Relaxed structures: P-62m Pd2Si(0001) on P63mc ZnO(0001)A

1 cell of Pd2Si(0001) on 4 of ZnO(0001)A, with [11-20] along [11-20]; the film is strained by +0.0% and +0.0% in the plane and +0.2% along its normal. The learned potential PET-MAD placed the film on the substrate, for up to three pairs of terminations. DFT then relaxed up to 6 Å on each side of the interface, with the rest of the substrate held and the rest of the film rigid, and the same atoms of each slab alone.

The interface (36 O, 24 Pd, 12 Si and 36 Zn atoms), relaxed in r2SCAN+rVV10:
108
Lattice="6.4641 0 0 -3.232 5.5981 0 0 0 50.4" pbc="T T F"
O 1.612 0.902 7.201
O -0.032 3.749 7.207
O 3.259 3.75 7.204
Zn -1.618 4.667 7.71
Zn 0.236 2.005 7.783
Zn 2.99 2.005 7.779
Zn 1.613 4.393 7.773
O -0.012 1.861 9.722
O 3.242 1.861 9.718
O 1.615 4.678 9.715
O -1.617 4.666 9.759
Zn 1.615 0.912 10.358
Zn 4.846 0.931 10.361
Zn -0.019 3.743 10.357
Zn 3.249 3.742 10.356
O 1.616 0.933 12.328
O 4.848 0.933 12.328
O 0 3.732 12.328
O 3.232 3.732 12.328
Zn 0 1.866 12.953
Zn 3.232 1.866 12.953
Zn -1.616 4.665 12.953
Zn 1.616 4.665 12.953
O 0 1.866 14.929
O 3.232 1.866 14.929
O -1.616 4.665 14.929
O 1.616 4.665 14.929
Zn 1.616 0.933 15.554
Zn 4.848 0.933 15.554
Zn 0 3.732 15.554
Zn 3.232 3.732 15.554
O 1.616 0.933 17.53
O 4.848 0.933 17.53
O 0 3.732 17.53
O 3.232 3.732 17.53
Zn 0 1.866 18.155
Zn 3.232 1.866 18.155
Zn -1.616 4.665 18.155
Zn 1.616 4.665 18.155
O 0 1.866 20.13
O 3.232 1.866 20.13
O -1.616 4.665 20.13
O 1.616 4.665 20.13
Zn 1.616 0.933 20.756
Zn 4.848 0.933 20.756
Zn 0 3.732 20.756
Zn 3.232 3.732 20.756
O 1.616 0.933 22.732
O 4.848 0.933 22.732
O 0 3.732 22.732
O 3.232 3.732 22.732
Zn 0 1.866 23.357
Zn 3.232 1.866 23.357
Zn -1.616 4.665 23.357
Zn 1.616 4.665 23.357
O 0.005 1.859 25.342
O 3.221 1.858 25.343
O -1.62 4.673 25.343
O 1.611 4.663 25.293
Zn 4.847 0.908 25.937
Zn 0.015 3.741 25.936
Zn 3.209 3.741 25.933
Zn 1.613 0.931 25.997
O 4.84 0.856 27.894
O 0.054 3.759 27.892
O 3.164 3.768 27.89
O 1.61 0.93 28.028
Zn -0.059 1.895 28.523
Zn 3.282 1.893 28.507
Zn -1.627 4.6 28.514
Zn 1.606 4.657 28.782
O 4.837 2.796 29.744
Pd 5.749 0.437 31.011
Pd 2.341 3.117 31.003
Pd -0.089 4.727 31.001
Si 1.587 0.892 31.355
Si 4.817 2.757 31.374
Si 1.589 4.622 32.718
Pd 3.586 1.256 32.766
Pd 0.267 2.449 32.769
Pd -2.325 4.57 32.771
Pd 5.683 0.488 34.503
Pd 2.424 3.148 34.508
Pd -0.103 4.641 34.507
Si 1.591 0.895 34.605
Si 4.823 2.76 34.63
Pd 3.55 1.245 36.259
Pd 0.303 2.416 36.259
Pd -2.315 4.618 36.258
Si 1.591 4.626 36.259
Pd 5.675 0.503 38.007
Si 1.591 0.893 38.007
Si 4.822 2.76 38.007
Pd 2.44 3.15 38.007
Pd -0.11 4.625 38.008
Pd 3.545 1.242 39.715
Pd 0.307 2.416 39.716
Pd -2.316 4.623 39.715
Si 1.591 4.625 39.735
Pd 5.691 0.524 41.448
Pd 2.453 3.127 41.447
Pd -0.137 4.632 41.447
Si 4.824 2.761 41.628
Si 1.59 0.895 41.652
Pd 3.598 1.164 43.099
Pd 0.354 2.501 43.097
Pd -2.413 4.618 43.098
Si 1.591 4.627 43.226

The slab of P63mc ZnO(0001)A alone (36 O and 36 Zn atoms), relaxed in r2SCAN+rVV10:
72
Lattice="6.4641 0 0 -3.232 5.5981 0 0 0 35.84" pbc="T T F"
O 1.612 0.902 6.65
O -0.032 3.749 6.655
O 3.259 3.75 6.653
Zn 0.236 2.005 7.231
Zn 2.99 2.005 7.228
Zn 1.613 4.393 7.221
Zn -1.618 4.667 7.159
O -0.012 1.861 9.171
O 3.242 1.861 9.167
O -1.617 4.666 9.208
O 1.615 4.678 9.164
Zn 1.615 0.912 9.807
Zn 4.846 0.931 9.81
Zn -0.019 3.743 9.806
Zn 3.249 3.742 9.805
O 1.616 0.933 11.777
O 4.848 0.933 11.777
O 0 3.732 11.777
O 3.232 3.732 11.777
Zn 0 1.866 12.402
Zn 3.232 1.866 12.402
Zn -1.616 4.665 12.402
Zn 1.616 4.665 12.402
O 0 1.866 14.377
O 3.232 1.866 14.377
O -1.616 4.665 14.377
O 1.616 4.665 14.377
Zn 1.616 0.933 15.003
Zn 4.848 0.933 15.003
Zn 0 3.732 15.003
Zn 3.232 3.732 15.003
O 1.616 0.933 16.978
O 4.848 0.933 16.978
O 0 3.732 16.978
O 3.232 3.732 16.978
Zn 0 1.866 17.604
Zn 3.232 1.866 17.604
Zn -1.616 4.665 17.604
Zn 1.616 4.665 17.604
O 0 1.866 19.579
O 3.232 1.866 19.579
O -1.616 4.665 19.579
O 1.616 4.665 19.579
Zn 1.616 0.933 20.205
Zn 4.848 0.933 20.205
Zn 0 3.732 20.205
Zn 3.232 3.732 20.205
O 1.616 0.933 22.18
O 4.848 0.933 22.18
O 0 3.732 22.18
O 3.232 3.732 22.18
Zn 0 1.866 22.806
Zn 3.232 1.866 22.806
Zn -1.616 4.665 22.806
Zn 1.616 4.665 22.806
O 0.055 1.834 24.782
O 3.177 1.834 24.782
O -1.616 4.728 24.782
O 1.616 4.665 24.751
Zn 4.848 0.966 25.314
Zn -0.029 3.715 25.314
Zn 3.261 3.715 25.314
Zn 1.616 0.933 25.663
O 4.849 0.909 27.263
O 0.02 3.742 27.262
O 3.214 3.743 27.262
Zn 1.617 4.664 27.51
O 1.617 0.933 27.741
Zn -0.157 1.956 28.163
Zn 3.39 1.956 28.163
Zn -1.615 4.484 28.163
O -1.615 2.799 29.205

The strained slab of P-62m Pd2Si(0001) alone (24 Pd and 12 Si atoms), relaxed in r2SCAN+rVV10:
36
Lattice="6.4641 0 0 -3.232 5.5981 0 0 0 25.6" pbc="T T F"
Pd 5.705 0.561 6.716
Pd 2.469 3.078 6.714
Pd -0.196 4.619 6.715
Si 1.583 0.886 7.017
Si 4.813 2.753 7.007
Si 1.582 4.618 8.341
Pd 3.555 1.208 8.435
Pd 0.318 2.435 8.432
Pd -2.358 4.615 8.435
Pd 5.666 0.49 10.153
Pd 2.427 3.148 10.156
Pd -0.113 4.621 10.155
Si 1.584 0.888 10.276
Si 4.814 2.755 10.268
Pd 3.542 1.239 11.912
Pd 0.294 2.41 11.912
Pd -2.323 4.612 11.911
Si 1.583 4.62 11.912
Pd 5.666 0.496 13.66
Si 1.583 0.887 13.66
Si 4.814 2.754 13.66
Pd 2.432 3.144 13.66
Pd -0.119 4.619 13.661
Pd 3.537 1.236 15.368
Pd 0.298 2.41 15.369
Pd -2.324 4.617 15.368
Si 1.583 4.619 15.388
Pd 5.683 0.518 17.101
Pd 2.445 3.121 17.1
Pd -0.146 4.625 17.1
Si 1.582 0.889 17.305
Si 4.816 2.755 17.281
Pd 3.59 1.158 18.752
Pd 0.346 2.495 18.751
Pd -2.421 4.612 18.752
Si 1.583 4.621 18.879

The interface (36 O, 24 Pd, 12 Si and 36 Zn atoms), relaxed in r2SCAN+rVV10:
108
Lattice="6.4641 0 0 -3.232 5.5981 0 0 0 50.4" pbc="T T F"
O 1.612 0.902 7.254
O -0.032 3.749 7.26
O 3.259 3.75 7.258
Zn 0.236 2.005 7.836
Zn 2.99 2.005 7.833
Zn 1.613 4.393 7.826
Zn -1.618 4.667 7.764
O -0.012 1.861 9.776
O 3.242 1.861 9.772
O -1.617 4.666 9.813
O 1.615 4.678 9.769
Zn 1.615 0.912 10.412
Zn 4.846 0.931 10.415
Zn -0.019 3.743 10.411
Zn 3.249 3.742 10.41
O 1.616 0.933 12.381
O 4.848 0.933 12.381
O 0 3.732 12.381
O 3.232 3.732 12.381
Zn 0 1.866 13.007
Zn 3.232 1.866 13.007
Zn -1.616 4.665 13.007
Zn 1.616 4.665 13.007
O 0 1.866 14.982
O 3.232 1.866 14.982
O -1.616 4.665 14.982
O 1.616 4.665 14.982
Zn 1.616 0.933 15.608
Zn 4.848 0.933 15.608
Zn 0 3.732 15.608
Zn 3.232 3.732 15.608
O 1.616 0.933 17.583
O 4.848 0.933 17.583
O 0 3.732 17.583
O 3.232 3.732 17.583
Zn 0 1.866 18.209
Zn 3.232 1.866 18.209
Zn -1.616 4.665 18.209
Zn 1.616 4.665 18.209
O 0 1.866 20.184
O 3.232 1.866 20.184
O -1.616 4.665 20.184
O 1.616 4.665 20.184
Zn 1.616 0.933 20.81
Zn 4.848 0.933 20.81
Zn 0 3.732 20.81
Zn 3.232 3.732 20.81
O 1.616 0.933 22.785
O 4.848 0.933 22.785
O 0 3.732 22.785
O 3.232 3.732 22.785
Zn 0 1.866 23.411
Zn 3.232 1.866 23.411
Zn -1.616 4.665 23.411
Zn 1.616 4.665 23.411
O 0.003 1.863 25.394
O 3.236 1.871 25.378
O -1.623 4.659 25.378
O 1.623 4.656 25.378
Zn 1.633 0.923 25.996
Zn 4.838 0.921 25.993
Zn -0.001 3.744 25.997
Zn 3.233 3.729 26.027
O 1.655 0.916 27.966
O 4.831 0.902 27.963
O 3.234 3.725 28.002
O -0.007 3.758 27.968
Zn 0.006 1.86 28.435
Zn 3.27 1.857 28.692
Zn 1.603 4.632 28.689
Zn -1.631 4.686 28.699
O 0.02 1.826 30.384
Si 0.02 5.574 30.971
Pd 2.335 2.285 31.062
Pd -1.522 3.618 31.053
Pd 2.482 5.209 31.053
Si 0.023 1.84 32.039
Pd 1.495 0.099 32.79
Pd 4.248 1.426 32.792
Si 3.255 3.705 32.825
Pd 0.787 3.987 32.785
Pd 2.088 2.236 34.531
Pd -1.352 3.422 34.53
Pd 2.566 5.446 34.533
Si 0.02 5.566 34.485
Pd 4.105 1.444 36.244
Si 0.022 1.834 36.244
Si 3.253 3.701 36.244
Pd 0.871 4.091 36.244
Pd -1.68 5.567 36.245
Pd 1.981 2.187 37.993
Pd -1.267 3.357 37.993
Si 0.022 5.567 37.993
Pd 2.58 5.559 37.992
Pd 4.107 1.442 39.733
Si 0.021 1.836 39.664
Si 3.255 3.703 39.669
Pd 0.87 4.091 39.732
Pd -1.68 5.572 39.732
Pd -1.24 3.392 41.449
Pd 1.998 2.148 41.452
Pd 2.536 5.563 41.451
Si 0.022 5.567 41.558
Si 0.02 1.836 42.896
Si 3.252 3.701 42.904
Pd 4.144 1.508 43.182
Pd 0.907 4.025 43.183
Pd -1.759 5.567 43.181

The strained slab of P-62m Pd2Si(0001) alone (24 Pd and 12 Si atoms), relaxed in r2SCAN+rVV10:
36
Lattice="6.4641 0 0 -3.232 5.5981 0 0 0 25.6" pbc="T T F"
Si 0.03 5.561 6.738
Pd 2.033 2.103 6.842
Pd -1.208 3.424 6.844
Pd 2.498 5.559 6.842
Si 0.031 1.83 8.297
Si 3.263 3.696 8.308
Pd 4.128 1.459 8.493
Pd 0.892 4.061 8.493
Pd -1.7 5.562 8.493
Pd 1.99 2.168 10.235
Pd -1.249 3.355 10.231
Si 0.03 5.56 10.199
Pd 2.576 5.558 10.235
Pd 4.113 1.436 11.94
Si 0.029 1.826 11.94
Si 3.26 3.693 11.94
Pd 0.879 4.084 11.94
Pd -1.672 5.559 11.941
Pd 1.989 2.179 13.689
Pd -1.259 3.349 13.689
Si 0.03 5.559 13.689
Pd 2.587 5.551 13.688
Pd 4.115 1.434 15.428
Si 0.028 1.829 15.36
Si 3.262 3.695 15.364
Pd 0.878 4.084 15.427
Pd -1.673 5.564 15.428
Pd 2.005 2.14 17.147
Pd -1.232 3.385 17.145
Pd 2.543 5.556 17.146
Si 0.029 5.559 17.254
Si 0.028 1.828 18.592
Si 3.259 3.693 18.6
Pd 4.151 1.501 18.878
Pd 0.915 4.018 18.879
Pd -1.751 5.56 18.877

The interface (36 O, 24 Pd, 12 Si and 36 Zn atoms), relaxed in r2SCAN+rVV10:
108
Lattice="6.4641 0 0 -3.232 5.5981 0 0 0 50.4" pbc="T T F"
Zn -1.612 2.805 7.132
O 1.618 0.936 8.048
O 4.848 1.049 7.964
O -0.094 3.686 7.966
O 3.323 3.683 7.968
Zn 1.617 4.669 8.369
Zn 0.112 1.801 8.74
Zn 3.119 1.805 8.739
Zn -1.618 4.797 8.743
O 1.617 4.664 10.444
O -0.005 1.868 10.685
O 3.227 1.868 10.686
O -1.617 4.663 10.687
Zn 4.846 0.889 11.234
Zn 0.038 3.752 11.236
Zn 3.193 3.752 11.236
Zn 1.614 0.933 11.278
O 1.616 0.933 13.22
O 4.848 0.933 13.22
O 0 3.732 13.22
O 3.232 3.732 13.22
Zn 0 1.866 13.846
Zn 3.232 1.866 13.846
Zn -1.616 4.665 13.846
Zn 1.616 4.665 13.846
O 0 1.866 15.821
O 3.232 1.866 15.821
O -1.616 4.665 15.821
O 1.616 4.665 15.821
Zn 1.616 0.933 16.447
Zn 4.848 0.933 16.447
Zn 0 3.732 16.447
Zn 3.232 3.732 16.447
O 1.616 0.933 18.422
O 4.848 0.933 18.422
O 0 3.732 18.422
O 3.232 3.732 18.422
Zn 0 1.866 19.047
Zn 3.232 1.866 19.047
Zn -1.616 4.665 19.047
Zn 1.616 4.665 19.047
O 0 1.866 21.023
O 3.232 1.866 21.023
O -1.616 4.665 21.023
O 1.616 4.665 21.023
Zn 1.616 0.933 21.648
Zn 4.848 0.933 21.648
Zn 0 3.732 21.648
Zn 3.232 3.732 21.648
O 1.616 0.933 23.624
O 4.848 0.933 23.624
O 0 3.732 23.624
O 3.232 3.732 23.624
Zn 0 1.866 24.249
Zn 3.232 1.866 24.249
Zn -1.616 4.665 24.249
Zn 1.616 4.665 24.249
O 3.284 1.814 26.235
O -1.635 4.648 26.191
O 1.63 4.687 26.226
O -0.041 1.906 26.256
Zn 1.602 0.928 26.691
Zn 3.22 3.706 26.843
Zn 4.881 0.899 26.928
Zn 0.007 3.804 26.892
O 1.53 0.928 28.641
O 3.218 3.596 28.745
O -0.103 3.936 28.821
O 4.928 0.977 29.217
Zn 3.055 1.825 29.384
Zn 0.189 2.175 29.37
Zn -1.807 4.679 29.36
Si 5.17 0.618 30.871
Pd 0.881 4.027 31.123
Pd 1.152 0.792 31.344
Pd 3.939 3.11 31.379
Pd 3.534 0.763 32.711
Si 1.959 2.661 32.833
Si -1.24 4.557 32.838
Pd -0.448 2.295 32.899
Pd 2.756 4.95 32.955
Pd 1.301 0.837 34.587
Si 5.154 0.833 34.601
Pd 3.856 2.98 34.607
Pd 0.621 4.234 34.635
Pd 3.479 0.816 36.342
Pd -0.432 2.292 36.341
Si 1.948 2.682 36.342
Si -1.285 4.549 36.342
Pd 2.798 4.939 36.342
Pd 1.274 0.809 38.09
Si 5.181 0.817 38.09
Pd 3.908 3.034 38.09
Pd 0.66 4.205 38.091
Pd 3.479 0.822 39.83
Pd -0.43 2.29 39.83
Si 1.947 2.684 39.762
Si -1.283 4.551 39.766
Pd 2.797 4.939 39.829
Pd 1.23 0.813 41.548
Pd 3.925 2.996 41.549
Pd 0.687 4.24 41.547
Si 5.18 0.816 41.655
Si 1.947 2.684 42.993
Si -1.286 4.549 43.002
Pd 3.4 0.817 43.279
Pd -0.394 2.356 43.279
Pd 2.834 4.873 43.28

The slab of P63mc ZnO(0001)A alone (36 O and 36 Zn atoms), relaxed in r2SCAN+rVV10:
72
Lattice="6.4641 0 0 -3.232 5.5981 0 0 0 35.84" pbc="T T F"
Zn -1.612 2.805 6.931
O 1.618 0.936 7.847
O 4.848 1.049 7.763
O -0.094 3.686 7.765
O 3.323 3.683 7.767
Zn 1.617 4.669 8.168
Zn 0.112 1.801 8.539
Zn 3.119 1.805 8.538
Zn -1.618 4.797 8.542
O 1.617 4.664 10.242
O -0.005 1.868 10.484
O 3.227 1.868 10.485
O -1.617 4.663 10.486
Zn 4.846 0.889 11.033
Zn 0.038 3.752 11.034
Zn 3.193 3.752 11.035
Zn 1.614 0.933 11.077
O 1.616 0.933 13.019
O 4.848 0.933 13.019
O 0 3.732 13.019
O 3.232 3.732 13.019
Zn 0 1.866 13.645
Zn 3.232 1.866 13.645
Zn -1.616 4.665 13.645
Zn 1.616 4.665 13.645
O 0 1.866 15.62
O 3.232 1.866 15.62
O -1.616 4.665 15.62
O 1.616 4.665 15.62
Zn 1.616 0.933 16.246
Zn 4.848 0.933 16.246
Zn 0 3.732 16.246
Zn 3.232 3.732 16.246
O 1.616 0.933 18.221
O 4.848 0.933 18.221
O 0 3.732 18.221
O 3.232 3.732 18.221
Zn 0 1.866 18.846
Zn 3.232 1.866 18.846
Zn -1.616 4.665 18.846
Zn 1.616 4.665 18.846
O 0 1.866 20.822
O 3.232 1.866 20.822
O -1.616 4.665 20.822
O 1.616 4.665 20.822
Zn 1.616 0.933 21.448
Zn 4.848 0.933 21.448
Zn 0 3.732 21.448
Zn 3.232 3.732 21.448
O 1.616 0.933 23.423
O 4.848 0.933 23.423
O 0 3.732 23.423
O 3.232 3.732 23.423
Zn 0 1.866 24.048
Zn 3.232 1.866 24.048
Zn -1.616 4.665 24.048
Zn 1.616 4.665 24.048
O -0.007 1.87 26.026
O 3.238 1.87 26.026
O -1.616 4.658 26.026
O 1.616 4.666 25.983
Zn 1.616 0.933 26.567
Zn 4.848 0.884 26.694
Zn 0.043 3.757 26.694
Zn 3.189 3.757 26.694
O 1.615 0.934 28.647
O 4.847 0.942 28.637
O -0.005 3.73 28.637
O 3.236 3.731 28.637
Zn -0.034 1.887 28.896
Zn 3.264 1.888 28.896
Zn -1.617 4.626 28.896
